Relaxed structures from a DFT study of interstitial K at the 90° Shockley partial in Si (Fd-3m)

They can include metastable forms and reference structures, such as a clean host or a free molecule. Learned potentials proposed many of the starting structures, and made any amorphous part.

The defect in the dipole's cell (KSi576, net moment 0.9 μB), relaxed in r2SCAN:
577
Lattice="18.8602 -18.9094 0.0129 21.0645 18.9094 -0.0214 0 0 15.3992" pbc="T T T"
Si 19.649 -16.151 0.017
Si 21.836 -15.348 0.019
Si 15.078 -12.997 0.015
Si 21.742 -12.991 0.014
Si 17.297 -12.206 0.017
Si 23.927 -12.16 0.013
Si 10.558 -9.846 0.016
Si 17.257 -9.843 0.013
Si 23.899 -9.818 0.009
Si 19.481 -9.062 0.012
Si 19.499 -6.706 0.013
Si 26.125 -6.692 0.002
Si 8.262 -5.882 0.01
Si 15.067 -5.897 0.006
Si 21.721 -5.923 0.011
Si 28.343 -5.92 0.024
Si 21.801 -3.571 0.013
Si 28.39 -3.566 0.038
Si 15.161 -3.533 0.005
Si 3.686 -2.758 0.019
Si 17.429 -2.761 0.006
Si 24.027 -2.799 0.009
Si 17.725 -0.413 0.014
Si 1.094 0.396 0.029
Si 19.955 0.396 -0.003
Si 20.254 2.742 0.008
Si 34.038 2.702 0.016
Si 7.344 2.79 0.001
Si 13.747 2.891 0.018
Si 22.498 3.548 0.008
Si 36.244 3.547 0.006
Si 15.956 3.6 0.008
Si 29.335 3.567 0.048
Si 16.019 5.936 0.011
Si 22.618 5.904 0.006
Si 29.367 5.925 0.023
Si 18.231 6.703 0.005
Si 24.859 6.687 0.008
Si 31.633 6.668 -0.001
Si 18.253 9.049 0.006
Si 11.645 9.062 -0.008
Si 24.895 9.052 0.004
Si 13.851 9.824 0.027
Si 20.46 9.845 0
Si 27.129 9.835 0.014
Si 20.428 12.2 -0.003
Si 27.106 12.209 0.001
Si 16.032 12.922 -0.009
Si 22.635 12.993 -0.005
Si 22.543 15.351 -0.008
Si 18.121 16.128 -0.011
Si 3.358 -0.398 0.08
Si 7.634 0.428 0.071
Si 13.83 12.158 0.06
Si 30.622 -2.839 0.155
Si 13.347 0.609 0.263
Si 31.321 -0.631 0.692
Si 11.136 0.616 1.255
Si 33.459 -0.634 1.694
Si 11.719 -3.426 1.806
Si 10.581 2.867 1.76
Si 16.338 -16.148 1.944
Si 18.536 -15.345 1.944
Si 18.428 -12.99 1.939
Si 25.027 -12.959 1.923
Si 13.902 -12.254 1.937
Si 20.634 -12.2 1.937
Si 13.893 -9.863 1.93
Si 20.594 -9.846 1.934
Si 27.187 -9.818 1.908
Si 16.13 -9.066 1.94
Si 29.406 -9.094 1.926
Si 9.433 -9.036 1.945
Si 22.802 -9.047 1.936
Si 29.4 -6.772 1.934
Si 16.158 -6.692 1.943
Si 22.821 -6.699 1.934
Si 9.437 -6.634 1.931
Si 18.4 -5.915 1.94
Si 25.036 -5.918 1.928
Si 11.686 -5.823 1.87
Si 18.496 -3.554 1.945
Si 25.111 -3.569 1.932
Si 4.838 -3.534 1.948
Si 33.776 -2.934 1.94
Si 20.739 -2.761 1.939
Si 14.052 -2.705 1.909
Si 20.985 -0.409 1.935
Si 27.541 -0.441 1.9
Si 23.229 0.4 1.911
Si 37.732 0.402 1.92
Si 23.59 2.743 1.93
Si 4.082 2.76 1.934
Si 16.968 2.751 1.939
Si 32.737 3.386 1.924
Si 19.193 3.541 1.937
Si 6.232 3.608 1.905
Si 12.716 3.727 1.922
Si 32.728 5.804 1.921
Si 19.301 5.896 1.931
Si 25.981 5.89 1.929
Si 12.738 6.035 1.931
Si 14.954 6.735 1.936
Si 21.524 6.696 1.931
Si 8.345 6.769 1.863
Si 28.266 9.047 1.943
Si 14.957 9.063 1.947
Si 21.559 9.055 1.928
Si 17.159 9.838 1.932
Si 23.783 9.848 1.928
Si 17.126 12.179 1.932
Si 23.759 12.211 1.925
Si 19.316 12.982 1.924
Si 25.982 13.01 1.927
Si 19.222 15.333 1.917
Si 21.406 16.14 1.917
Si 21.099 18.499 1.928
Si 31.594 -6.01 2.023
Si 27.328 -2.795 1.96
Si 7.061 -2.706 1.956
Si 14.527 -0.378 2.009
Si 4.487 0.414 2
Si 16.741 0.398 1.964
Si 30.381 2.66 2.032
Si 25.87 3.52 1.951
Si 28.242 6.654 1.977
Si 31.582 -3.683 2.097
Si 6.799 -0.34 2.107
Si 29.845 0.301 2.361
Si 11.235 -0.343 3.461
Si 34.292 0.344 3.707
Si 9.472 3.684 3.695
Si 26.088 -9.071 3.84
Si 12.775 -9.033 3.847
Si 12.789 -6.635 3.825
Si 10.66 -2.649 3.754
Si 24.269 -0.411 3.831
Si 36.594 -0.421 3.793
Si 1.116 0.404 3.848
Si 26.485 0.38 3.796
Si 33.992 2.707 3.826
Si 13.688 2.779 3.828
Si 36.218 3.533 3.834
Si 9.453 6.008 3.764
Si 24.912 9.067 3.85
Si 27.149 12.257 3.849
Si 22.625 12.983 3.848
Si 22.525 15.339 3.842
Si 18.12 16.138 3.842
Si 19.656 -16.148 3.869
Si 21.84 -15.343 3.87
Si 15.069 -13.011 3.858
Si 21.738 -12.993 3.863
Si 17.292 -12.215 3.861
Si 23.929 -12.195 3.858
Si 10.549 -9.871 3.863
Si 17.261 -9.852 3.859
Si 23.889 -9.853 3.857
Si 19.485 -9.065 3.859
Si 19.511 -6.706 3.858
Si 26.086 -6.743 3.852
Si 28.302 -6.041 3.855
Si 15.047 -5.875 3.865
Si 21.734 -5.91 3.858
Si 8.325 -5.802 3.865
Si 28.317 -3.734 3.865
Si 21.828 -3.557 3.855
Si 34.835 -3.633 3.894
Si 15.117 -3.5 3.872
Si 8.314 -3.389 3.854
Si 3.661 -2.767 3.864
Si 24.053 -2.764 3.853
Si 17.404 -2.75 3.871
Si 3.345 -0.407 3.87
Si 17.699 -0.401 3.932
Si 13.43 0.422 3.901
Si 19.957 0.394 3.891
Si 20.263 2.741 3.862
Si 26.978 2.703 3.882
Si 7.3 2.892 3.856
Si 22.508 3.544 3.858
Si 15.905 3.55 3.859
Si 29.359 5.825 3.917
Si 15.996 5.902 3.861
Si 22.629 5.905 3.852
Si 31.61 6.635 3.854
Si 18.213 6.682 3.855
Si 24.872 6.694 3.853
Si 11.645 6.773 3.852
Si 18.242 9.031 3.853
Si 11.639 9.093 3.859
Si 13.858 9.814 3.879
Si 20.449 9.834 3.854
Si 27.15 9.869 3.861
Si 13.843 12.137 3.913
Si 20.419 12.189 3.85
Si 16.028 12.938 3.869
Si 30.457 -2.879 4.031
Si 29.315 3.424 3.981
Si 7.711 0.603 4.123
Si 29.891 -0.636 4.566
Si 9.912 0.607 5.124
Si 27.667 -0.615 5.532
Si 10.449 2.852 5.627
Si 11.708 -3.438 5.739
Si 33.417 -0.441 5.717
Si 37.716 0.394 5.709
Si 8.359 6.748 5.715
Si 21.118 18.507 5.745
Si 16.307 -16.157 5.785
Si 18.515 -15.357 5.79
Si 18.416 -12.999 5.789
Si 25.026 -12.945 5.796
Si 13.941 -12.209 5.782
Si 20.625 -12.209 5.788
Si 20.585 -9.854 5.787
Si 13.913 -9.834 5.77
Si 27.194 -9.828 5.761
Si 16.147 -9.053 5.781
Si 22.793 -9.062 5.781
Si 29.399 -9.066 5.795
Si 9.431 -9.048 5.789
Si 16.174 -6.687 5.778
Si 22.808 -6.716 5.783
Si 29.394 -6.744 5.803
Si 9.435 -6.648 5.785
Si 31.6 -6.006 5.847
Si 18.415 -5.912 5.782
Si 25.019 -5.945 5.778
Si 11.679 -5.835 5.763
Si 4.824 -3.551 5.78
Si 18.518 -3.555 5.781
Si 25.072 -3.61 5.782
Si 27.283 -2.9 5.772
Si 20.764 -2.757 5.782
Si 33.705 -2.804 5.784
Si 7.032 -2.709 5.77
Si 14.01 -2.699 5.82
Si 21.049 -0.41 5.794
Si 4.329 0.408 5.819
Si 23.284 0.402 5.779
Si 16.953 2.745 5.788
Si 23.598 2.749 5.784
Si 4.087 2.772 5.781
Si 19.187 3.536 5.783
Si 25.868 3.532 5.787
Si 32.859 3.506 5.784
Si 6.242 3.63 5.8
Si 12.662 3.582 5.754
Si 12.706 5.927 5.762
Si 19.299 5.893 5.78
Si 25.976 5.896 5.782
Si 32.785 5.88 5.774
Si 14.918 6.693 5.785
Si 21.525 6.687 5.778
Si 28.23 6.666 5.811
Si 14.939 9.033 5.801
Si 21.56 9.047 5.776
Si 28.262 9.051 5.787
Si 17.149 9.807 5.78
Si 23.783 9.836 5.776
Si 17.127 12.146 5.779
Si 23.756 12.199 5.77
Si 19.311 12.981 5.773
Si 25.975 12.995 5.772
Si 19.224 15.338 5.769
Si 21.411 16.144 5.768
Si 31.576 -3.684 5.903
Si 6.535 -0.375 5.882
Si 14.255 -0.338 5.949
Si 16.571 0.404 5.851
Si 30.633 2.679 5.888
Si 31.234 0.373 6.183
Si 9.817 -0.373 7.308
Si 26.756 0.335 7.54
Si 10.41 -2.682 7.596
Si 24.433 -0.414 7.645
Si 34.525 0.366 7.598
Si 9.468 3.676 7.587
Si 9.444 5.998 7.641
Si 19.652 -16.15 7.713
Si 21.838 -15.347 7.716
Si 15.074 -12.998 7.712
Si 21.743 -12.991 7.712
Si 17.295 -12.204 7.715
Si 23.927 -12.161 7.712
Si 10.55 -9.866 7.716
Si 17.26 -9.84 7.712
Si 23.898 -9.82 7.708
Si 12.784 -9.054 7.696
Si 19.485 -9.055 7.711
Si 26.106 -9.038 7.686
Si 12.812 -6.67 7.674
Si 19.511 -6.696 7.712
Si 26.122 -6.698 7.702
Si 8.262 -5.883 7.709
Si 15.064 -5.9 7.705
Si 21.737 -5.905 7.709
Si 28.335 -5.932 7.723
Si 28.377 -3.586 7.732
Si 34.809 -3.64 7.687
Si 8.189 -3.51 7.698
Si 15.16 -3.536 7.704
Si 21.836 -3.548 7.71
Si 3.687 -2.757 7.718
Si 17.429 -2.761 7.705
Si 24.068 -2.754 7.703
Si 17.727 -0.413 7.711
Si 36.735 -0.416 7.659
Si 1.104 0.398 7.724
Si 19.96 0.395 7.692
Si 20.262 2.742 7.708
Si 27.022 2.694 7.67
Si 34.021 2.702 7.709
Si 7.344 2.79 7.701
Si 13.743 2.891 7.717
Si 29.33 3.432 7.746
Si 22.511 3.543 7.709
Si 36.231 3.547 7.701
Si 15.952 3.602 7.708
Si 29.365 5.83 7.722
Si 16.017 5.937 7.71
Si 22.623 5.9 7.706
Si 31.611 6.643 7.698
Si 11.649 6.737 7.683
Si 18.23 6.703 7.705
Si 24.865 6.68 7.709
Si 18.253 9.047 7.706
Si 24.898 9.046 7.704
Si 11.645 9.059 7.69
Si 13.85 9.823 7.727
Si 20.459 9.845 7.699
Si 27.132 9.83 7.713
Si 20.429 12.2 7.696
Si 27.107 12.205 7.701
Si 16.022 12.934 7.69
Si 22.636 12.994 7.695
Si 22.546 15.351 7.691
Si 18.107 16.128 7.689
Si 3.364 -0.398 7.778
Si 7.635 0.427 7.77
Si 13.826 12.156 7.761
Si 30.593 -2.853 7.861
Si 13.342 0.61 7.963
Si 31.133 -0.609 8.372
Si 11.132 0.617 8.956
Si 33.35 -0.612 9.357
Si 11.718 -3.427 9.505
Si 10.579 2.868 9.461
Si 16.343 -16.147 9.631
Si 18.54 -15.343 9.638
Si 18.429 -12.988 9.636
Si 25.027 -12.96 9.622
Si 13.901 -12.255 9.635
Si 20.635 -12.198 9.635
Si 13.893 -9.863 9.628
Si 20.597 -9.843 9.632
Si 27.186 -9.82 9.607
Si 16.131 -9.065 9.638
Si 29.405 -9.1 9.626
Si 9.433 -9.039 9.641
Si 22.804 -9.044 9.634
Si 29.399 -6.781 9.631
Si 16.16 -6.691 9.64
Si 22.826 -6.695 9.633
Si 9.437 -6.637 9.629
Si 18.404 -5.912 9.637
Si 25.041 -5.912 9.627
Si 11.685 -5.825 9.568
Si 18.504 -3.55 9.64
Si 25.123 -3.56 9.628
Si 4.839 -3.534 9.646
Si 33.746 -2.904 9.63
Si 20.749 -2.757 9.629
Si 14.05 -2.705 9.607
Si 21.019 -0.406 9.61
Si 27.6 -0.433 9.573
Si 23.281 0.392 9.557
Si 37.743 0.404 9.595
Si 23.62 2.737 9.623
Si 4.082 2.76 9.632
Si 16.966 2.751 9.636
Si 32.738 3.384 9.625
Si 19.192 3.541 9.631
Si 25.915 3.495 9.62
Si 6.232 3.607 9.604
Si 12.714 3.728 9.623
Si 32.726 5.801 9.618
Si 19.301 5.895 9.629
Si 25.992 5.871 9.623
Si 12.737 6.035 9.632
Si 14.953 6.735 9.636
Si 21.524 6.695 9.628
Si 8.344 6.767 9.562
Si 28.27 9.032 9.637
Si 14.956 9.062 9.647
Si 21.56 9.054 9.626
Si 17.158 9.837 9.628
Si 23.783 9.848 9.624
Si 17.125 12.179 9.623
Si 23.76 12.211 9.622
Si 19.316 12.982 9.621
Si 25.983 13.01 9.624
Si 19.222 15.332 9.609
Si 21.406 16.14 9.612
Si 21.105 18.499 9.616
Si 31.59 -6.011 9.724
Si 27.341 -2.789 9.657
Si 7.062 -2.706 9.655
Si 14.523 -0.378 9.705
Si 4.49 0.414 9.699
Si 16.736 0.398 9.657
Si 30.386 2.642 9.729
Si 28.252 6.634 9.658
Si 31.567 -3.685 9.796
Si 6.801 -0.339 9.806
Si 29.796 0.338 10.034
Si 11.234 -0.343 11.162
Si 34.323 0.343 11.335
Si 26.449 0.39 11.419
Si 9.471 3.685 11.396
Si 26.087 -9.071 11.54
Si 12.778 -9.029 11.545
Si 12.791 -6.632 11.523
Si 24.049 -2.765 11.546
Si 10.66 -2.649 11.453
Si 24.244 -0.411 11.515
Si 36.616 -0.42 11.462
Si 1.117 0.404 11.54
Si 34.022 2.706 11.507
Si 13.688 2.78 11.528
Si 22.51 3.541 11.539
Si 36.238 3.536 11.526
Si 22.63 5.904 11.547
Si 9.452 6.009 11.465
Si 31.616 6.642 11.55
Si 24.873 6.693 11.539
Si 18.243 9.031 11.55
Si 24.912 9.066 11.543
Si 27.15 9.869 11.549
Si 20.419 12.189 11.547
Si 27.149 12.258 11.544
Si 22.625 12.983 11.545
Si 22.526 15.339 11.538
Si 18.124 16.138 11.532
Si 19.656 -16.148 11.566
Si 21.84 -15.343 11.568
Si 15.074 -13.007 11.554
Si 21.738 -12.993 11.561
Si 17.296 -12.213 11.559
Si 23.929 -12.196 11.557
Si 10.551 -9.865 11.561
Si 23.888 -9.853 11.555
Si 17.263 -9.849 11.557
Si 19.486 -9.064 11.557
Si 19.511 -6.706 11.556
Si 26.085 -6.744 11.551
Si 28.304 -6.05 11.552
Si 15.049 -5.873 11.562
Si 21.733 -5.911 11.555
Si 8.325 -5.802 11.562
Si 28.322 -3.744 11.557
Si 21.826 -3.557 11.551
Si 34.838 -3.633 11.564
Si 15.118 -3.498 11.568
Si 8.314 -3.388 11.553
Si 3.661 -2.767 11.562
Si 17.406 -2.749 11.565
Si 3.346 -0.406 11.567
Si 17.702 -0.401 11.618
Si 13.43 0.422 11.599
Si 19.962 0.393 11.563
Si 20.264 2.741 11.552
Si 26.988 2.704 11.587
Si 7.299 2.893 11.557
Si 15.905 3.55 11.557
Si 29.364 5.836 11.614
Si 15.996 5.902 11.56
Si 18.213 6.681 11.553
Si 11.645 6.772 11.553
Si 11.639 9.093 11.56
Si 13.858 9.814 11.579
Si 20.45 9.834 11.551
Si 13.844 12.137 11.609
Si 16.029 12.938 11.557
Si 30.452 -2.863 11.733
Si 29.337 3.437 11.673
Si 7.709 0.603 11.823
Si 29.883 -0.615 12.252
Si 9.911 0.608 12.824
Si 27.49 -0.688 13.167
Si 10.449 2.852 13.327
Si 11.709 -3.435 13.438
Si 33.576 -0.483 13.369
Si 37.724 0.395 13.395
Si 8.359 6.75 13.415
Si 21.123 18.508 13.438
Si 16.313 -16.158 13.482
Si 18.518 -15.358 13.49
Si 18.416 -13.001 13.488
Si 25.026 -12.944 13.496
Si 13.961 -12.191 13.481
Si 20.624 -12.212 13.488
Si 20.581 -9.859 13.486
Si 13.922 -9.821 13.469
Si 27.195 -9.826 13.461
Si 22.789 -9.069 13.48
Si 29.401 -9.064 13.496
Si 9.432 -9.041 13.486
Si 16.154 -9.046 13.48
Si 16.174 -6.683 13.477
Si 22.796 -6.727 13.483
Si 29.398 -6.74 13.503
Si 9.436 -6.643 13.484
Si 25.005 -5.962 13.478
Si 31.605 -6.002 13.543
Si 18.414 -5.911 13.48
Si 11.681 -5.831 13.462
Si 4.823 -3.551 13.479
Si 18.512 -3.555 13.478
Si 25.041 -3.632 13.48
Si 27.259 -2.962 13.467
Si 20.755 -2.76 13.476
Si 33.735 -2.842 13.476
Si 7.032 -2.709 13.47
Si 14.013 -2.698 13.518
Si 21.015 -0.411 13.479
Si 4.325 0.408 13.52
Si 16.579 0.404 13.545
Si 23.232 0.409 13.45
Si 16.955 2.744 13.485
Si 4.085 2.772 13.482
Si 23.573 2.753 13.477
Si 19.189 3.535 13.477
Si 32.94 3.546 13.472
Si 6.241 3.63 13.5
Si 12.663 3.582 13.455
Si 25.833 3.551 13.46
Si 12.706 5.927 13.463
Si 19.299 5.893 13.477
Si 25.967 5.911 13.475
Si 32.808 5.911 13.469
Si 14.919 6.692 13.485
Si 21.525 6.687 13.474
Si 28.221 6.689 13.495
Si 14.94 9.032 13.5
Si 21.559 9.047 13.473
Si 28.258 9.068 13.481
Si 17.15 9.806 13.476
Si 23.783 9.836 13.471
Si 17.13 12.146 13.471
Si 23.755 12.199 13.468
Si 19.313 12.981 13.47
Si 25.975 12.995 13.469
Si 19.227 15.338 13.463
Si 21.413 16.143 13.465
Si 31.586 -3.677 13.592
Si 6.532 -0.375 13.582
Si 14.261 -0.338 13.646
Si 30.733 2.759 13.555
Si 31.461 0.361 13.769
Si 9.817 -0.373 15.009
K 29.102 0.78 15.006
Si 10.411 -2.681 15.296
Si 26.461 0.298 15.272
Si 34.572 0.369 15.301
Si 9.469 3.676 15.287
Si 9.444 5.999 15.341
Si 12.792 -9.044 15.397
Si 26.108 -9.034 15.386
Si 12.815 -6.663 15.375
Si 34.831 -3.657 15.388
Si 8.189 -3.509 15.398
Si 24.238 -0.454 15.368
Si 36.772 -0.413 15.36
Si 26.91 2.742 15.38
Si 11.649 6.739 15.383
